Relaxed structures from a DFT study of Ti(N(CH3)2)2(NH)Cl2 adsorbed on N/Ti-terminated TiN(100)

They can include metastable forms and reference structures, such as a clean host or a free molecule. Learned potentials proposed many of the starting structures, and made any amorphous part.

A slab (C4Cl2H13N63Ti61), relaxed in rev-vdW-DF2 with the first 60 atoms held:
143
Lattice="12.3329 0 0 -5.8037 10.882 0 0 0 25" pbc="T T F"
N 0.01 0 6
Ti 7.627 0.363 6
N 2.912 0.726 6
Ti 10.529 1.088 6
N 5.814 1.451 6
Ti 1.098 1.814 6
N 8.716 2.176 6
Ti 4 2.539 6
N -0.715 2.902 6
Ti 6.902 3.265 6
N 2.186 3.627 6
Ti 9.804 3.99 6
N 5.088 4.353 6
Ti 0.373 4.715 6
N 7.99 5.078 6
Ti 3.275 5.441 6
N -1.441 5.804 6
Ti 6.177 6.167 6
N 1.461 6.529 6
Ti -3.255 6.892 6
N 4.363 7.255 6
Ti -0.353 7.617 6
N 7.265 7.98 6
Ti 2.549 8.343 6
N -2.166 8.706 6
Ti 5.451 9.068 6
N 0.736 9.431 6
Ti -3.98 9.794 6
N 3.637 10.156 6
Ti -1.078 10.519 6
Ti 0.01 0 8.115
N 7.627 0.363 8.115
Ti 2.912 0.726 8.115
N 10.529 1.088 8.115
Ti 5.814 1.451 8.115
N 1.098 1.814 8.115
Ti 8.716 2.176 8.115
N 4 2.539 8.115
Ti -0.715 2.902 8.115
N 6.902 3.265 8.115
Ti 2.186 3.627 8.115
N 9.804 3.99 8.115
Ti 5.088 4.353 8.115
N 0.373 4.715 8.115
Ti 7.99 5.078 8.115
N 3.275 5.441 8.115
Ti -1.441 5.804 8.115
N 6.177 6.167 8.115
Ti 1.461 6.529 8.115
N -3.255 6.892 8.115
Ti 4.363 7.255 8.115
N -0.353 7.617 8.115
Ti 7.265 7.98 8.115
N 2.549 8.343 8.115
Ti -2.166 8.706 8.115
N 5.451 9.068 8.115
Ti 0.736 9.431 8.115
N -3.98 9.794 8.115
Ti 3.637 10.156 8.115
N -1.078 10.519 8.115
Ti 7.63 0.326 10.231
N 2.915 0.724 10.243
Ti 10.515 1.065 10.221
N 5.817 1.449 10.246
Ti 1.095 1.814 10.212
N 8.713 2.169 10.242
Ti 3.998 2.539 10.222
N -0.713 2.906 10.245
Ti 6.906 3.263 10.221
N 2.189 3.634 10.243
Ti 9.805 3.988 10.212
N 5.086 4.354 10.247
Ti 0.394 4.75 10.226
N 7.987 5.08 10.243
Ti 3.269 5.48 10.223
N -1.436 5.809 10.243
Ti 6.157 6.179 10.229
Ti -3.254 6.89 10.222
Ti -0.316 7.631 10.223
N 7.261 7.982 10.246
N -2.164 8.704 10.247
Ti 5.418 9.054 10.231
Ti -3.983 9.796 10.221
Ti -1.058 10.508 10.229
N -5.799 10.877 10.242
N 1.465 6.537 10.258
N 4.358 7.258 10.261
N 0.74 9.429 10.261
N 3.631 10.146 10.266
Ti 2.545 8.336 10.362
Ti 0.023 0.005 12.232
Ti 2.912 0.726 12.235
Ti 5.809 1.462 12.241
Ti 8.714 2.191 12.232
Ti -0.716 2.901 12.229
Ti 2.189 3.615 12.23
Ti 5.098 4.336 12.24
Ti 7.99 5.079 12.235
Ti -1.454 5.8 12.23
Ti 7.277 7.981 12.241
Ti -2.186 8.707 12.239
N 7.621 0.384 12.335
N 10.546 1.116 12.33
N 3.287 5.412 12.309
N -0.384 7.615 12.308
N 5.472 9.072 12.335
N 1.097 1.815 12.38
N 3.998 2.54 12.39
N 6.905 3.264 12.389
N 9.805 3.99 12.38
N 0.359 4.693 12.367
N 6.197 6.154 12.366
N -3.253 6.89 12.39
Ti 4.407 7.229 12.427
Ti 0.692 9.458 12.426
N -3.982 9.796 12.389
Ti 3.665 10.202 12.386
N -1.099 10.531 12.366
Ti 1.439 6.493 12.498
N 2.548 8.342 12.521
N 1.501 6.599 14.44
N 4.425 7.165 14.581
Ti 2.462 8.198 14.633
N 0.627 9.446 14.581
H 7.263 0.51 14.821
H 3.484 5.27 14.782
H -0.602 7.724 14.781
H 5.751 8.815 14.822
Cl 3.789 10.409 14.824
H 5.287 5.244 14.918
H -1.474 9.303 14.918
H 5.469 0.417 14.99
H 6.513 7.189 14.991
C 4.357 5.813 15.158
H 1.147 6.011 15.201
C 5.602 7.798 15.196
C -0.534 8.749 15.157
C 0.632 10.782 15.195
H 4.286 5.864 16.26
H 5.485 7.853 16.294
H -0.455 8.709 16.259
H 0.735 10.705 16.293
Cl 2.41 8.113 16.952

A slab (C4Cl2H13N63Ti61), relaxed in rev-vdW-DF2 with the first 60 atoms held:
143
Lattice="12.3329 0 0 -5.8037 10.882 0 0 0 25" pbc="T T F"
N 0.01 0 6
Ti 7.627 0.363 6
N 2.912 0.726 6
Ti 10.529 1.088 6
N 5.814 1.451 6
Ti 1.098 1.814 6
N 8.716 2.176 6
Ti 4 2.539 6
N -0.715 2.902 6
Ti 6.902 3.265 6
N 2.186 3.627 6
Ti 9.804 3.99 6
N 5.088 4.353 6
Ti 0.373 4.715 6
N 7.99 5.078 6
Ti 3.275 5.441 6
N -1.441 5.804 6
Ti 6.177 6.167 6
N 1.461 6.529 6
Ti -3.255 6.892 6
N 4.363 7.255 6
Ti -0.353 7.617 6
N 7.265 7.98 6
Ti 2.549 8.343 6
N -2.166 8.706 6
Ti 5.451 9.068 6
N 0.736 9.431 6
Ti -3.98 9.794 6
N 3.637 10.156 6
Ti -1.078 10.519 6
Ti 0.01 0 8.115
N 7.627 0.363 8.115
Ti 2.912 0.726 8.115
N 10.529 1.088 8.115
Ti 5.814 1.451 8.115
N 1.098 1.814 8.115
Ti 8.716 2.176 8.115
N 4 2.539 8.115
Ti -0.715 2.902 8.115
N 6.902 3.265 8.115
Ti 2.186 3.627 8.115
N 9.804 3.99 8.115
Ti 5.088 4.353 8.115
N 0.373 4.715 8.115
Ti 7.99 5.078 8.115
N 3.275 5.441 8.115
Ti -1.441 5.804 8.115
N 6.177 6.167 8.115
Ti 1.461 6.529 8.115
N -3.255 6.892 8.115
Ti 4.363 7.255 8.115
N -0.353 7.617 8.115
Ti 7.265 7.98 8.115
N 2.549 8.343 8.115
Ti -2.166 8.706 8.115
N 5.451 9.068 8.115
Ti 0.736 9.431 8.115
N -3.98 9.794 8.115
Ti 3.637 10.156 8.115
N -1.078 10.519 8.115
Ti 7.631 0.36 10.221
Ti 10.566 1.101 10.223
N 5.811 1.453 10.246
N 8.718 2.175 10.243
Ti 3.969 2.531 10.229
Ti 6.898 3.268 10.221
Ti 9.82 3.98 10.225
N 5.083 4.349 10.244
Ti 0.376 4.679 10.234
N 7.991 5.078 10.242
Ti 3.26 5.417 10.224
N -1.438 5.802 10.244
Ti 6.172 6.168 10.214
N 1.459 6.52 10.243
Ti -3.258 6.893 10.222
N 4.365 7.258 10.246
Ti -0.347 7.615 10.221
N 7.266 7.987 10.245
Ti 2.552 8.338 10.212
N -2.169 8.707 10.247
Ti 5.472 9.103 10.228
N 0.735 9.431 10.242
Ti -3.992 9.828 10.224
N 3.643 10.161 10.243
Ti -1.093 10.529 10.223
N 0.015 0.007 10.263
N 2.907 0.729 10.267
Ti 1.092 1.806 10.338
N -0.712 2.9 10.259
N 2.18 3.616 10.268
Ti 5.823 1.453 12.237
Ti 8.695 2.179 12.236
Ti 5.096 4.353 12.237
Ti 7.987 5.082 12.232
Ti -1.446 5.816 12.237
Ti 1.46 6.539 12.233
Ti 4.363 7.251 12.23
Ti 7.269 7.975 12.234
Ti -2.159 8.694 12.236
Ti 0.737 9.431 12.233
Ti 3.629 10.152 12.229
N 10.499 1.086 12.309
N 4.025 2.545 12.332
N 0.365 4.735 12.34
N 3.289 5.462 12.34
N -3.968 9.766 12.322
N -1.053 10.505 12.341
N 7.629 0.361 12.39
Ti 2.959 0.702 12.377
Ti -0.756 2.921 12.409
N 6.901 3.267 12.39
Ti 2.202 3.653 12.382
N 9.782 4.004 12.351
N 6.175 6.169 12.383
N -3.257 6.893 12.39
N -0.35 7.618 12.389
N 2.552 8.341 12.381
N 5.44 9.048 12.369
N 1.094 1.813 12.522
Ti 6.522 10.87 12.502
N 0.003 0.06 14.476
N -0.907 2.931 14.573
H 9.302 2.827 14.737
Cl 3.133 0.585 14.839
H 10.167 1.233 14.772
Ti 0.856 1.682 14.821
Cl 2.321 3.833 14.848
H -0.009 4.842 14.842
H -1.811 4.825 14.919
C 10.213 2.282 15.088
H 6.366 10.134 15.085
C -0.879 4.271 15.177
H 10.182 2.319 16.192
H -0.84 4.203 16.282
H 11.337 0.334 16.848
N 0.745 1.531 16.75
H 2.516 2.635 17.115
C -0.191 0.708 17.492
C 1.776 2.03 17.648
H -5.48 10.72 17.951
H 2.308 1.187 18.134
H -0.655 1.278 18.322
H 1.333 2.648 18.454
